Relaxed structures from a DFT study of Mn at the Σ7 (321)[-111] symmetric tilt grain boundary in fcc Ir

They can include metastable forms and reference structures, such as a clean host or a free molecule. Learned potentials proposed many of the starting structures, and made any amorphous part.

A periodic cell (Ir143Mn, net moment 3 μB), relaxed in r2SCAN with the first 24 atoms held:
144
Lattice="8.8796 -4.1531 0 2.2199 8.3061 0 0 0 25.2326" pbc="T T T"
Ir 6.044 -2.515 0.535
Ir 3.824 1.638 0.535
Ir 1.605 5.791 0.535
Ir 3.997 -0.877 0.887
Ir 1.778 3.276 0.887
Ir 8.437 3.276 0.887
Ir 1.645 0.376 1.403
Ir 8.305 0.376 1.403
Ir 6.084 4.529 1.403
Ir 8.294 -2.226 1.959
Ir 6.074 1.927 1.959
Ir 3.854 6.08 1.959
Ir 4.964 -2.226 23.273
Ir 2.744 1.927 23.273
Ir 9.404 1.927 23.273
Ir 4.974 0.376 23.83
Ir 2.755 4.529 23.83
Ir 9.414 4.529 23.83
Ir 7.328 -0.877 24.346
Ir 5.107 3.276 24.346
Ir 2.888 7.429 24.346
Ir 0.495 1.638 24.697
Ir 7.154 1.638 24.697
Ir 4.934 5.791 24.697
Ir 6.106 -0.742 2.473
Ir 3.888 3.411 2.473
Ir 10.547 3.415 2.47
Ir 3.877 0.731 2.977
Ir 1.659 4.89 2.979
Ir 8.319 4.887 2.979
Ir 1.654 2.217 3.476
Ir 8.315 2.219 3.469
Ir 6.094 6.37 3.472
Ir 1.666 -0.441 4.001
Ir 8.332 -0.438 3.988
Ir 6.109 3.708 3.998
Ir 8.32 -3.115 4.508
Ir 6.104 1.034 4.51
Ir 3.887 5.189 4.506
Ir 6.11 -1.64 5.047
Ir 3.89 2.513 5.048
Ir 10.55 2.507 5.039
Ir 3.89 -0.163 5.554
Ir 1.668 3.989 5.553
Ir 8.331 3.994 5.55
Ir 1.648 1.33 6.045
Ir 8.318 1.327 6.039
Ir 6.086 5.476 6.034
Ir 8.331 -1.334 6.589
Ir 6.119 2.824 6.585
Ir 3.893 6.979 6.582
Ir 6.11 0.153 7.072
Ir 3.884 4.315 7.067
Ir 10.544 4.315 7.066
Ir 6.105 -2.52 7.584
Ir 3.88 1.635 7.577
Ir 1.658 5.79 7.574
Ir 3.896 -1.04 8.113
Ir 1.658 3.112 8.112
Ir 8.334 3.13 8.114
Ir 1.658 0.443 8.618
Ir 8.323 0.443 8.62
Ir 6.105 4.598 8.621
Ir 6.115 1.937 9.149
Ir 3.896 6.089 9.142
Mn 8.331 -2.219 9.15
Ir 6.123 -0.73 9.646
Ir 3.889 3.421 9.638
Ir 10.554 3.419 9.636
Ir 3.875 0.748 10.143
Ir 1.656 4.881 10.147
Ir 8.329 4.895 10.149
Ir 1.688 2.229 10.661
Ir 8.358 2.228 10.658
Ir 6.139 6.381 10.656
Ir 1.681 -0.372 11.204
Ir 8.348 -0.379 11.212
Ir 6.124 3.777 11.214
Ir 8.23 -3.268 11.725
Ir 5.982 0.868 11.742
Ir 3.768 5.027 11.73
Ir 6.176 -1.642 12.077
Ir 3.954 2.518 12.081
Ir 10.605 2.516 12.076
Ir 9.503 -1.633 13.149
Ir 7.282 2.512 13.145
Ir 5.058 6.669 13.144
Ir 2.665 0.878 13.499
Ir 9.331 0.884 13.51
Ir 7.106 5.031 13.501
Ir 5.019 -0.38 14.015
Ir 2.801 3.775 14.02
Ir 9.458 3.773 14.019
Ir 7.249 -1.928 14.571
Ir 5.029 2.226 14.568
Ir 2.809 6.38 14.57
Ir 0.554 0.742 15.086
Ir 7.215 0.741 15.086
Ir 4.995 4.896 15.086
Ir 2.786 -0.735 15.588
Ir 9.447 -0.736 15.593
Ir 7.225 3.419 15.588
Ir 5.007 -2.219 16.087
Ir 2.787 1.934 16.087
Ir 9.446 1.935 16.086
Ir 4.995 0.443 16.611
Ir 2.775 4.597 16.613
Ir 9.434 4.598 16.613
Ir 7.219 -1.038 17.119
Ir 5 3.114 17.118
Ir 2.78 7.268 17.118
Ir 0.552 1.638 17.658
Ir 7.212 1.637 17.657
Ir 4.992 5.79 17.657
Ir 2.773 0.158 18.164
Ir 9.433 0.161 18.165
Ir 7.213 4.312 18.164
Ir 5.006 -1.328 18.649
Ir 2.786 2.824 18.649
Ir 9.445 2.825 18.648
Ir 7.208 -2.825 19.197
Ir 4.988 1.327 19.195
Ir 2.768 5.481 19.196
Ir 0.56 -0.16 19.681
Ir 7.22 -0.159 19.681
Ir 5 3.993 19.681
Ir 9.442 -1.638 20.188
Ir 7.222 2.515 20.188
Ir 5.002 6.668 20.188
Ir 2.774 1.037 20.725
Ir 9.434 1.038 20.726
Ir 7.214 5.191 20.726
Ir 4.998 -0.444 21.233
Ir 2.779 3.708 21.233
Ir 9.439 3.709 21.234
Ir 7.206 -1.935 21.759
Ir 4.987 2.217 21.759
Ir 2.767 6.37 21.76
Ir 0.548 0.733 22.256
Ir 7.207 0.733 22.256
Ir 4.987 4.886 22.256
Ir 2.779 -0.742 22.759
Ir 9.438 -0.742 22.758
Ir 7.218 3.412 22.759

A periodic cell (Ir143Mn, net moment 2.3 μB), relaxed in r2SCAN with the first 24 atoms held:
144
Lattice="8.8796 -4.1531 0 2.2199 8.3061 0 0 0 25.2326" pbc="T T T"
Ir 6.044 -2.515 0.535
Ir 3.824 1.638 0.535
Ir 1.605 5.791 0.535
Ir 3.997 -0.877 0.887
Ir 1.778 3.276 0.887
Ir 8.437 3.276 0.887
Ir 1.645 0.376 1.403
Ir 8.305 0.376 1.403
Ir 6.084 4.529 1.403
Ir 8.294 -2.226 1.959
Ir 6.074 1.927 1.959
Ir 3.854 6.08 1.959
Ir 4.964 -2.226 23.273
Ir 2.744 1.927 23.273
Ir 9.404 1.927 23.273
Ir 4.974 0.376 23.83
Ir 2.755 4.529 23.83
Ir 9.414 4.529 23.83
Ir 7.328 -0.877 24.346
Ir 5.107 3.276 24.346
Ir 2.888 7.429 24.346
Ir 0.495 1.638 24.697
Ir 7.154 1.638 24.697
Ir 4.934 5.791 24.697
Ir 6.107 -0.741 2.472
Ir 3.889 3.413 2.473
Ir 10.547 3.413 2.473
Ir 3.877 0.731 2.977
Ir 1.657 4.887 2.976
Ir 8.316 4.885 2.977
Ir 1.657 2.221 3.478
Ir 8.316 2.219 3.476
Ir 6.095 6.37 3.475
Ir 1.668 -0.442 4.003
Ir 8.328 -0.443 3.997
Ir 6.106 3.711 3.999
Ir 8.323 -3.117 4.505
Ir 6.103 1.034 4.504
Ir 3.881 5.193 4.509
Ir 6.114 -1.641 5.048
Ir 3.898 2.515 5.047
Ir 10.549 2.516 5.048
Ir 1.669 3.988 5.55
Ir 3.89 -0.163 5.555
Ir 8.331 3.992 5.553
Ir 1.656 1.327 6.037
Ir 8.318 1.329 6.035
Ir 6.097 5.479 6.04
Ir 8.337 -1.329 6.587
Ir 6.106 2.818 6.578
Ir 3.889 6.981 6.592
Ir 6.107 0.158 7.069
Ir 3.881 4.315 7.068
Ir 10.542 4.307 7.088
Ir 6.109 -2.523 7.58
Ir 3.881 1.638 7.575
Ir 1.662 5.795 7.583
Ir 3.89 -1.041 8.117
Ir 1.669 3.114 8.112
Ir 8.326 3.111 8.122
Ir 1.659 0.437 8.622
Ir 8.33 0.461 8.622
Ir 6.113 4.591 8.618
Ir 6.118 1.936 9.147
Ir 3.887 6.093 9.145
Ir 8.337 -2.225 9.15
Ir 6.119 -0.731 9.646
Ir 3.896 3.422 9.636
Mn 10.56 3.416 9.637
Ir 3.887 0.743 10.14
Ir 1.662 4.906 10.141
Ir 8.327 4.897 10.133
Ir 1.693 2.217 10.659
Ir 8.368 2.228 10.654
Ir 6.134 6.381 10.664
Ir 1.698 -0.366 11.212
Ir 8.349 -0.373 11.213
Ir 6.134 3.778 11.207
Ir 8.233 -3.288 11.703
Ir 5.983 0.861 11.747
Ir 3.773 5.035 11.716
Ir 6.178 -1.65 12.081
Ir 3.95 2.518 12.076
Ir 10.625 2.523 12.052
Ir 9.498 -1.635 13.145
Ir 7.279 2.514 13.143
Ir 5.055 6.668 13.151
Ir 2.667 0.883 13.508
Ir 9.328 0.89 13.5
Ir 7.102 5.029 13.499
Ir 5.015 -0.383 14.018
Ir 2.793 3.775 14.015
Ir 9.459 3.771 14.003
Ir 7.244 -1.929 14.571
Ir 5.024 2.223 14.566
Ir 2.802 6.381 14.569
Ir 0.551 0.743 15.081
Ir 7.213 0.74 15.084
Ir 4.989 4.892 15.085
Ir 2.783 -0.735 15.589
Ir 9.441 -0.733 15.586
Ir 7.222 3.418 15.587
Ir 5.004 -2.22 16.086
Ir 2.783 1.936 16.087
Ir 9.443 1.935 16.086
Ir 4.993 0.442 16.611
Ir 2.771 4.597 16.61
Ir 9.431 4.595 16.607
Ir 7.217 -1.038 17.119
Ir 4.997 3.114 17.116
Ir 2.776 7.267 17.117
Ir 0.549 1.637 17.655
Ir 7.209 1.637 17.656
Ir 4.989 5.789 17.656
Ir 2.77 0.158 18.164
Ir 9.43 0.159 18.163
Ir 7.211 4.31 18.163
Ir 5.003 -1.33 18.648
Ir 2.783 2.824 18.648
Ir 9.443 2.825 18.648
Ir 7.206 -2.826 19.194
Ir 4.986 1.327 19.195
Ir 2.766 5.481 19.195
Ir 0.558 -0.16 19.679
Ir 7.218 -0.16 19.681
Ir 4.998 3.992 19.68
Ir 9.44 -1.638 20.186
Ir 7.22 2.515 20.187
Ir 5 6.667 20.187
Ir 2.772 1.037 20.725
Ir 9.432 1.037 20.725
Ir 7.212 5.19 20.725
Ir 4.997 -0.444 21.233
Ir 2.778 3.709 21.233
Ir 9.437 3.709 21.233
Ir 7.205 -1.936 21.758
Ir 4.986 2.217 21.759
Ir 2.766 6.37 21.758
Ir 0.546 0.733 22.256
Ir 7.206 0.733 22.256
Ir 4.987 4.886 22.255
Ir 2.778 -0.742 22.758
Ir 9.438 -0.742 22.758
Ir 7.218 3.411 22.758

A periodic cell (Ir143Mn, net moment 2.7 μB), relaxed in r2SCAN with the first 24 atoms held:
144
Lattice="8.8796 -4.1531 0 2.2199 8.3061 0 0 0 25.2326" pbc="T T T"
Ir 6.044 -2.515 0.535
Ir 3.824 1.638 0.535
Ir 1.605 5.791 0.535
Ir 3.997 -0.877 0.887
Ir 1.778 3.276 0.887
Ir 8.437 3.276 0.887
Ir 1.645 0.376 1.403
Ir 8.305 0.376 1.403
Ir 6.084 4.529 1.403
Ir 8.294 -2.226 1.959
Ir 6.074 1.927 1.959
Ir 3.854 6.08 1.959
Ir 4.964 -2.226 23.273
Ir 2.744 1.927 23.273
Ir 9.404 1.927 23.273
Ir 4.974 0.376 23.83
Ir 2.755 4.529 23.83
Ir 9.414 4.529 23.83
Ir 7.328 -0.877 24.346
Ir 5.107 3.276 24.346
Ir 2.888 7.429 24.346
Ir 0.495 1.638 24.697
Ir 7.154 1.638 24.697
Ir 4.934 5.791 24.697
Ir 6.107 -0.74 2.472
Ir 3.887 3.413 2.474
Ir 10.547 3.411 2.48
Ir 3.875 0.732 2.976
Ir 1.656 4.884 2.976
Ir 8.313 4.887 2.977
Ir 1.654 2.218 3.471
Ir 8.312 2.217 3.471
Ir 6.095 6.37 3.475
Ir 1.671 -0.437 4.003
Ir 8.328 -0.442 4.002
Ir 6.106 3.71 4
Ir 8.321 -3.112 4.505
Ir 6.099 1.038 4.505
Ir 3.881 5.191 4.509
Ir 6.11 -1.639 5.043
Ir 3.888 2.517 5.047
Ir 10.55 2.52 5.027
Ir 3.894 -0.159 5.555
Ir 1.665 3.994 5.556
Ir 8.328 3.989 5.553
Ir 1.653 1.327 6.04
Ir 8.314 1.327 6.039
Ir 6.093 5.478 6.039
Ir 8.336 -1.327 6.581
Ir 6.113 2.821 6.587
Ir 3.893 6.975 6.587
Ir 6.095 0.153 7.069
Ir 3.874 4.312 7.074
Ir 10.542 4.309 7.07
Ir 6.101 -2.518 7.575
Ir 3.874 1.637 7.577
Ir 1.657 5.793 7.569
Ir 3.889 -1.038 8.112
Ir 1.668 3.137 8.132
Ir 8.332 3.106 8.118
Ir 1.66 0.442 8.62
Ir 8.328 0.448 8.626
Ir 6.1 4.591 8.623
Ir 8.337 -2.207 9.144
Ir 6.117 1.93 9.15
Ir 3.879 6.075 9.136
Ir 6.115 -0.732 9.645
Ir 3.891 3.418 9.647
Ir 10.551 3.4 9.64
Ir 3.878 0.74 10.142
Ir 8.323 4.891 10.139
Mn 1.659 4.875 10.189
Ir 1.682 2.215 10.665
Ir 8.353 2.222 10.664
Ir 6.13 6.371 10.661
Ir 1.682 -0.405 11.204
Ir 8.348 -0.389 11.207
Ir 6.126 3.772 11.212
Ir 8.21 -3.281 11.724
Ir 5.985 0.869 11.732
Ir 3.765 5.041 11.726
Ir 6.168 -1.648 12.082
Ir 3.942 2.521 12.077
Ir 10.61 2.511 12.079
Ir 9.502 -1.646 13.148
Ir 7.28 2.512 13.148
Ir 5.064 6.67 13.151
Ir 2.667 0.876 13.501
Ir 9.323 0.868 13.483
Ir 7.105 5.03 13.502
Ir 5.021 -0.379 14.021
Ir 2.796 3.774 14.018
Ir 9.455 3.77 14.022
Ir 7.25 -1.931 14.57
Ir 5.028 2.224 14.567
Ir 2.814 6.375 14.571
Ir 0.553 0.737 15.083
Ir 7.215 0.739 15.085
Ir 4.994 4.892 15.087
Ir 2.785 -0.734 15.591
Ir 9.444 -0.732 15.586
Ir 7.225 3.418 15.589
Ir 5.006 -2.221 16.088
Ir 2.786 1.933 16.086
Ir 9.448 1.932 16.083
Ir 4.995 0.442 16.612
Ir 2.774 4.592 16.612
Ir 9.435 4.595 16.612
Ir 7.219 -1.04 17.119
Ir 5 3.113 17.118
Ir 2.779 7.266 17.12
Ir 0.551 1.636 17.656
Ir 7.212 1.635 17.657
Ir 4.991 5.789 17.659
Ir 2.773 0.157 18.164
Ir 9.433 0.157 18.165
Ir 7.213 4.31 18.164
Ir 5.005 -1.33 18.649
Ir 2.785 2.823 18.648
Ir 9.445 2.823 18.648
Ir 7.208 -2.827 19.196
Ir 4.988 1.327 19.196
Ir 2.768 5.479 19.196
Ir 0.561 -0.161 19.68
Ir 7.22 -0.161 19.681
Ir 5 3.992 19.681
Ir 9.442 -1.64 20.187
Ir 7.221 2.514 20.188
Ir 5.002 6.667 20.188
Ir 2.774 1.037 20.725
Ir 9.434 1.036 20.725
Ir 7.214 5.19 20.725
Ir 4.998 -0.445 21.233
Ir 2.779 3.708 21.233
Ir 9.438 3.708 21.232
Ir 7.207 -1.936 21.759
Ir 4.987 2.217 21.759
Ir 2.766 6.37 21.76
Ir 0.547 0.733 22.256
Ir 7.207 0.732 22.256
Ir 4.987 4.886 22.256
Ir 2.778 -0.742 22.759
Ir 9.438 -0.742 22.759
Ir 7.218 3.411 22.759

A periodic cell (Ir143Mn, net moment 3 μB), relaxed in r2SCAN with the first 24 atoms held:
144
Lattice="8.8796 -4.1531 0 2.2199 8.3061 0 0 0 25.2326" pbc="T T T"
Ir 6.044 -2.515 0.535
Ir 3.824 1.638 0.535
Ir 1.605 5.791 0.535
Ir 3.997 -0.877 0.887
Ir 1.778 3.276 0.887
Ir 8.437 3.276 0.887
Ir 1.645 0.376 1.403
Ir 8.305 0.376 1.403
Ir 6.084 4.529 1.403
Ir 8.294 -2.226 1.959
Ir 6.074 1.927 1.959
Ir 3.854 6.08 1.959
Ir 4.964 -2.226 23.273
Ir 2.744 1.927 23.273
Ir 9.404 1.927 23.273
Ir 4.974 0.376 23.83
Ir 2.755 4.529 23.83
Ir 9.414 4.529 23.83
Ir 7.328 -0.877 24.346
Ir 5.107 3.276 24.346
Ir 2.888 7.429 24.346
Ir 0.495 1.638 24.697
Ir 7.154 1.638 24.697
Ir 4.934 5.791 24.697
Ir 6.111 -0.74 2.472
Ir 3.891 3.414 2.473
Ir 10.549 3.413 2.471
Ir 3.879 0.735 2.977
Ir 1.661 4.883 2.98
Ir 8.321 4.885 2.976
Ir 1.658 2.217 3.471
Ir 8.319 2.217 3.473
Ir 6.099 6.371 3.471
Ir 1.673 -0.44 3.996
Ir 8.331 -0.444 3.998
Ir 6.113 3.71 3.998
Ir 8.33 -3.116 4.509
Ir 6.107 1.036 4.506
Ir 3.891 5.196 4.511
Ir 6.118 -1.638 5.043
Ir 3.897 2.515 5.046
Ir 10.557 2.518 5.042
Ir 1.677 3.997 5.539
Ir 8.337 3.99 5.547
Ir 3.894 -0.159 5.55
Ir 1.663 1.329 6.04
Ir 8.324 1.325 6.037
Ir 6.112 5.481 6.033
Ir 8.346 -1.331 6.586
Ir 6.123 2.823 6.584
Ir 3.903 6.967 6.571
Ir 6.113 0.157 7.068
Ir 3.889 4.308 7.068
Ir 10.554 4.316 7.069
Ir 6.102 -2.523 7.572
Ir 3.883 1.638 7.582
Ir 1.673 5.787 7.573
Ir 3.899 -1.035 8.113
Ir 1.688 3.107 8.113
Ir 8.345 3.115 8.111
Ir 1.681 0.447 8.619
Ir 8.346 0.432 8.625
Ir 6.122 4.604 8.614
Ir 6.129 1.933 9.147
Ir 3.905 6.086 9.141
Ir 8.36 -2.218 9.159
Ir 6.138 -0.737 9.639
Ir 3.923 3.422 9.635
Ir 10.578 3.433 9.643
Ir 3.898 0.748 10.127
Ir 1.67 4.894 10.129
Ir 8.335 4.896 10.143
Ir 8.366 2.227 10.658
Ir 6.143 6.387 10.655
Mn 1.687 2.226 10.752
Ir 1.681 -0.382 11.184
Ir 8.362 -0.368 11.217
Ir 6.141 3.782 11.207
Ir 8.202 -3.295 11.745
Ir 5.995 0.87 11.728
Ir 3.76 4.998 11.73
Ir 6.173 -1.642 12.081
Ir 3.966 2.504 12.082
Ir 10.613 2.506 12.087
Ir 7.267 2.515 13.15
Ir 5.044 6.665 13.139
Ir 9.454 -1.637 13.168
Ir 2.628 0.879 13.47
Ir 9.31 0.876 13.508
Ir 7.096 5.032 13.5
Ir 5 -0.374 14.011
Ir 2.781 3.764 14.009
Ir 9.449 3.769 14.025
Ir 7.217 -1.933 14.586
Ir 5.02 2.224 14.583
Ir 2.796 6.375 14.573
Ir 0.539 0.739 15.092
Ir 7.199 0.739 15.089
Ir 4.979 4.893 15.082
Ir 2.769 -0.73 15.581
Ir 9.433 -0.733 15.599
Ir 7.215 3.42 15.589
Ir 4.988 -2.217 16.089
Ir 2.774 1.934 16.083
Ir 9.434 1.933 16.092
Ir 4.98 0.443 16.612
Ir 2.764 4.595 16.611
Ir 9.421 4.594 16.62
Ir 7.205 -1.038 17.125
Ir 4.989 3.116 17.12
Ir 2.769 7.265 17.124
Ir 0.541 1.636 17.659
Ir 7.201 1.637 17.659
Ir 4.981 5.791 17.656
Ir 2.762 0.158 18.163
Ir 9.424 0.158 18.168
Ir 7.203 4.312 18.166
Ir 2.777 2.824 18.65
Ir 4.995 -1.328 18.651
Ir 9.436 2.824 18.654
Ir 7.199 -2.826 19.198
Ir 4.98 1.327 19.196
Ir 2.759 5.48 19.197
Ir 0.553 -0.16 19.683
Ir 7.213 -0.16 19.684
Ir 4.993 3.994 19.68
Ir 9.436 -1.639 20.19
Ir 7.215 2.515 20.189
Ir 4.995 6.668 20.188
Ir 2.769 1.037 20.726
Ir 9.427 1.036 20.728
Ir 7.208 5.19 20.727
Ir 4.994 -0.444 21.233
Ir 2.774 3.708 21.233
Ir 9.434 3.708 21.235
Ir 7.203 -1.936 21.76
Ir 4.983 2.217 21.759
Ir 2.763 6.37 21.76
Ir 0.545 0.732 22.257
Ir 7.203 0.733 22.258
Ir 4.983 4.886 22.257
Ir 2.777 -0.742 22.759
Ir 9.436 -0.742 22.76
Ir 7.216 3.412 22.76

A periodic cell (Ir143Mn, net moment 2.7 μB), relaxed in r2SCAN with the first 24 atoms held:
144
Lattice="8.8796 -4.1531 0 2.2199 8.3061 0 0 0 25.2326" pbc="T T T"
Ir 6.044 -2.515 0.535
Ir 3.824 1.638 0.535
Ir 1.605 5.791 0.535
Ir 3.997 -0.877 0.887
Ir 1.778 3.276 0.887
Ir 8.437 3.276 0.887
Ir 1.645 0.376 1.403
Ir 8.305 0.376 1.403
Ir 6.084 4.529 1.403
Ir 8.294 -2.226 1.959
Ir 6.074 1.927 1.959
Ir 3.854 6.08 1.959
Ir 4.964 -2.226 23.273
Ir 2.744 1.927 23.273
Ir 9.404 1.927 23.273
Ir 4.974 0.376 23.83
Ir 2.755 4.529 23.83
Ir 9.414 4.529 23.83
Ir 7.328 -0.877 24.346
Ir 5.107 3.276 24.346
Ir 2.888 7.429 24.346
Ir 0.495 1.638 24.697
Ir 7.154 1.638 24.697
Ir 4.934 5.791 24.697
Ir 6.108 -0.738 2.472
Ir 3.888 3.414 2.473
Ir 10.547 3.415 2.471
Ir 3.876 0.734 2.977
Ir 1.657 4.887 2.977
Ir 8.316 4.888 2.976
Ir 1.655 2.221 3.472
Ir 8.315 2.222 3.472
Ir 6.096 6.375 3.477
Ir 1.665 -0.442 4.002
Ir 8.327 -0.438 3.998
Ir 6.106 3.716 4.001
Ir 8.321 -3.111 4.505
Ir 6.101 1.042 4.506
Ir 3.882 5.195 4.507
Ir 6.109 -1.632 5.044
Ir 3.89 2.522 5.043
Ir 10.548 2.52 5.042
Ir 3.89 -0.148 5.559
Ir 1.669 3.998 5.554
Ir 8.327 4 5.55
Ir 1.655 1.335 6.035
Ir 8.316 1.335 6.032
Ir 6.095 5.489 6.042
Ir 8.333 -1.324 6.578
Ir 6.112 2.832 6.585
Ir 3.894 6.988 6.578
Ir 6.106 0.168 7.069
Ir 3.879 4.322 7.072
Ir 10.541 4.32 7.064
Ir 6.099 -2.51 7.575
Ir 3.876 1.639 7.572
Ir 1.661 5.798 7.572
Ir 3.887 -1.034 8.118
Ir 1.672 3.13 8.118
Ir 8.326 3.122 8.112
Ir 8.309 0.449 8.609
Ir 1.664 0.455 8.624
Ir 6.093 4.6 8.632
Ir 8.339 -2.21 9.143
Ir 6.107 1.946 9.15
Ir 3.901 6.094 9.159
Ir 6.122 -0.719 9.639
Ir 10.56 3.423 9.639
Ir 3.885 3.438 9.662
Ir 3.881 0.752 10.149
Ir 1.656 4.911 10.132
Ir 8.322 4.904 10.141
Ir 8.352 2.235 10.657
Ir 1.709 2.251 10.674
Ir 6.135 6.379 10.658
Ir 1.687 -0.37 11.212
Ir 8.352 -0.372 11.212
Ir 6.113 3.784 11.213
Ir 8.212 -3.268 11.724
Ir 5.995 0.875 11.732
Mn 3.72 5.043 11.79
Ir 6.17 -1.636 12.078
Ir 3.954 2.524 12.094
Ir 10.605 2.525 12.065
Ir 7.287 2.51 13.146
Ir 5.077 6.658 13.121
Ir 9.493 -1.639 13.15
Ir 2.659 0.865 13.504
Ir 9.353 0.881 13.513
Ir 7.109 5.025 13.499
Ir 5.027 -0.378 14.02
Ir 9.462 3.766 14.023
Ir 2.789 3.708 14.068
Ir 2.81 6.349 14.537
Ir 7.247 -1.937 14.569
Ir 5.032 2.217 14.569
Ir 0.557 0.727 15.085
Ir 7.219 0.731 15.082
Ir 4.989 4.888 15.068
Ir 2.783 -0.746 15.586
Ir 9.443 -0.75 15.597
Ir 7.225 3.414 15.587
Ir 5.004 -2.226 16.087
Ir 2.786 1.914 16.108
Ir 9.447 1.925 16.085
Ir 4.996 0.435 16.612
Ir 2.777 4.589 16.613
Ir 9.435 4.587 16.611
Ir 7.217 -1.048 17.12
Ir 5.001 3.111 17.119
Ir 2.781 7.255 17.116
Ir 0.552 1.628 17.66
Ir 7.212 1.631 17.654
Ir 4.99 5.783 17.655
Ir 2.774 0.15 18.164
Ir 9.433 0.153 18.165
Ir 7.213 4.306 18.164
Ir 5.004 -1.335 18.65
Ir 9.445 2.818 18.648
Ir 2.786 2.82 18.655
Ir 7.208 -2.832 19.195
Ir 4.99 1.323 19.195
Ir 2.768 5.476 19.199
Ir 0.561 -0.167 19.681
Ir 7.22 -0.165 19.68
Ir 5 3.989 19.682
Ir 9.441 -1.642 20.189
Ir 7.222 2.511 20.187
Ir 5.002 6.661 20.189
Ir 2.774 1.033 20.723
Ir 9.433 1.034 20.726
Ir 7.214 5.187 20.726
Ir 4.999 -0.447 21.233
Ir 2.779 3.705 21.234
Ir 9.439 3.705 21.233
Ir 7.207 -1.939 21.759
Ir 4.987 2.214 21.76
Ir 2.766 6.368 21.761
Ir 0.547 0.73 22.255
Ir 7.207 0.731 22.256
Ir 4.987 4.883 22.257
Ir 2.779 -0.744 22.757
Ir 9.438 -0.743 22.758
Ir 7.218 3.41 22.758

A periodic cell (Ir143Mn, net moment 2.5 μB), relaxed in r2SCAN with the first 24 atoms held:
144
Lattice="8.8796 -4.1531 0 2.2199 8.3061 0 0 0 25.2326" pbc="T T T"
Ir 6.044 -2.515 0.535
Ir 3.824 1.638 0.535
Ir 1.605 5.791 0.535
Ir 3.997 -0.877 0.887
Ir 1.778 3.276 0.887
Ir 8.437 3.276 0.887
Ir 1.645 0.376 1.403
Ir 8.305 0.376 1.403
Ir 6.084 4.529 1.403
Ir 8.294 -2.226 1.959
Ir 6.074 1.927 1.959
Ir 3.854 6.08 1.959
Ir 4.964 -2.226 23.273
Ir 2.744 1.927 23.273
Ir 9.404 1.927 23.273
Ir 4.974 0.376 23.83
Ir 2.755 4.529 23.83
Ir 9.414 4.529 23.83
Ir 7.328 -0.877 24.346
Ir 5.107 3.276 24.346
Ir 2.888 7.429 24.346
Ir 0.495 1.638 24.697
Ir 7.154 1.638 24.697
Ir 4.934 5.791 24.697
Ir 6.107 -0.743 2.474
Ir 3.888 3.411 2.475
Ir 10.547 3.412 2.476
Ir 3.876 0.73 2.977
Ir 1.657 4.885 2.977
Ir 8.318 4.884 2.978
Ir 1.655 2.215 3.475
Ir 8.315 2.215 3.474
Ir 6.094 6.369 3.475
Ir 1.668 -0.443 4.002
Ir 8.327 -0.445 4
Ir 6.107 3.709 4
Ir 8.321 -3.122 4.517
Ir 6.102 1.034 4.506
Ir 3.881 5.188 4.508
Ir 6.109 -1.641 5.047
Ir 3.889 2.512 5.046
Ir 10.549 2.511 5.047
Ir 3.887 -0.163 5.555
Ir 1.668 3.991 5.55
Ir 8.327 3.988 5.553
Ir 1.659 1.331 6.046
Ir 8.316 1.325 6.04
Ir 6.094 5.477 6.038
Ir 8.332 -1.332 6.582
Ir 6.114 2.82 6.581
Ir 3.892 6.974 6.587
Ir 6.103 0.152 7.066
Ir 3.88 4.31 7.07
Ir 10.541 4.307 7.07
Ir 6.099 -2.524 7.578
Ir 3.886 1.633 7.579
Ir 1.657 5.784 7.581
Ir 3.887 -1.046 8.117
Ir 1.668 3.108 8.114
Ir 8.325 3.104 8.126
Ir 1.662 0.435 8.627
Ir 8.327 0.442 8.624
Ir 6.104 4.589 8.621
Ir 8.335 -2.225 9.146
Ir 6.103 1.922 9.136
Ir 3.882 6.084 9.152
Ir 6.115 -0.74 9.642
Ir 3.888 3.42 9.645
Ir 10.542 3.416 9.66
Ir 3.885 0.741 10.149
Ir 1.668 4.904 10.151
Ir 8.337 4.88 10.151
Ir 1.688 2.216 10.667
Ir 8.355 2.208 10.688
Ir 6.13 6.368 10.668
Ir 1.685 -0.395 11.206
Ir 8.347 -0.387 11.206
Ir 6.137 3.761 11.211
Ir 8.218 -3.277 11.725
Ir 5.995 0.876 11.734
Ir 3.791 5.043 11.72
Ir 6.164 -1.641 12.081
Ir 3.949 2.519 12.08
Mn 10.658 2.527 12.13
Ir 9.505 -1.631 13.149
Ir 7.285 2.53 13.154
Ir 5.052 6.677 13.155
Ir 2.662 0.879 13.499
Ir 9.322 0.909 13.455
Ir 7.103 5.041 13.512
Ir 5.018 -0.374 14.02
Ir 2.795 3.789 14.011
Ir 9.465 3.781 14
Ir 7.251 -1.92 14.562
Ir 5.026 2.234 14.567
Ir 2.811 6.379 14.581
Ir 0.549 0.745 15.078
Ir 7.213 0.753 15.086
Ir 4.991 4.9 15.091
Ir 2.782 -0.726 15.592
Ir 9.443 -0.717 15.577
Ir 7.223 3.424 15.593
Ir 5.005 -2.214 16.086
Ir 2.785 1.944 16.083
Ir 9.449 1.941 16.074
Ir 4.996 0.451 16.61
Ir 2.77 4.598 16.615
Ir 9.434 4.602 16.608
Ir 7.219 -1.031 17.114
Ir 4.998 3.119 17.12
Ir 2.776 7.276 17.121
Ir 0.552 1.646 17.649
Ir 7.212 1.642 17.657
Ir 4.99 5.796 17.658
Ir 2.774 0.165 18.163
Ir 9.431 0.164 18.163
Ir 7.212 4.317 18.165
Ir 5.005 -1.324 18.648
Ir 2.784 2.829 18.648
Ir 9.444 2.828 18.645
Ir 7.207 -2.821 19.191
Ir 4.987 1.332 19.196
Ir 2.767 5.486 19.195
Ir 0.559 -0.154 19.678
Ir 7.22 -0.157 19.68
Ir 5 3.997 19.681
Ir 9.441 -1.635 20.185
Ir 7.221 2.518 20.187
Ir 5.002 6.672 20.187
Ir 2.774 1.041 20.725
Ir 9.433 1.041 20.725
Ir 7.214 5.194 20.724
Ir 4.998 -0.442 21.234
Ir 2.778 3.711 21.232
Ir 9.438 3.711 21.231
Ir 7.206 -1.934 21.757
Ir 4.987 2.219 21.759
Ir 2.767 6.373 21.758
Ir 0.547 0.735 22.255
Ir 7.207 0.734 22.255
Ir 4.987 4.888 22.255
Ir 2.778 -0.74 22.759
Ir 9.438 -0.741 22.758
Ir 7.219 3.413 22.758
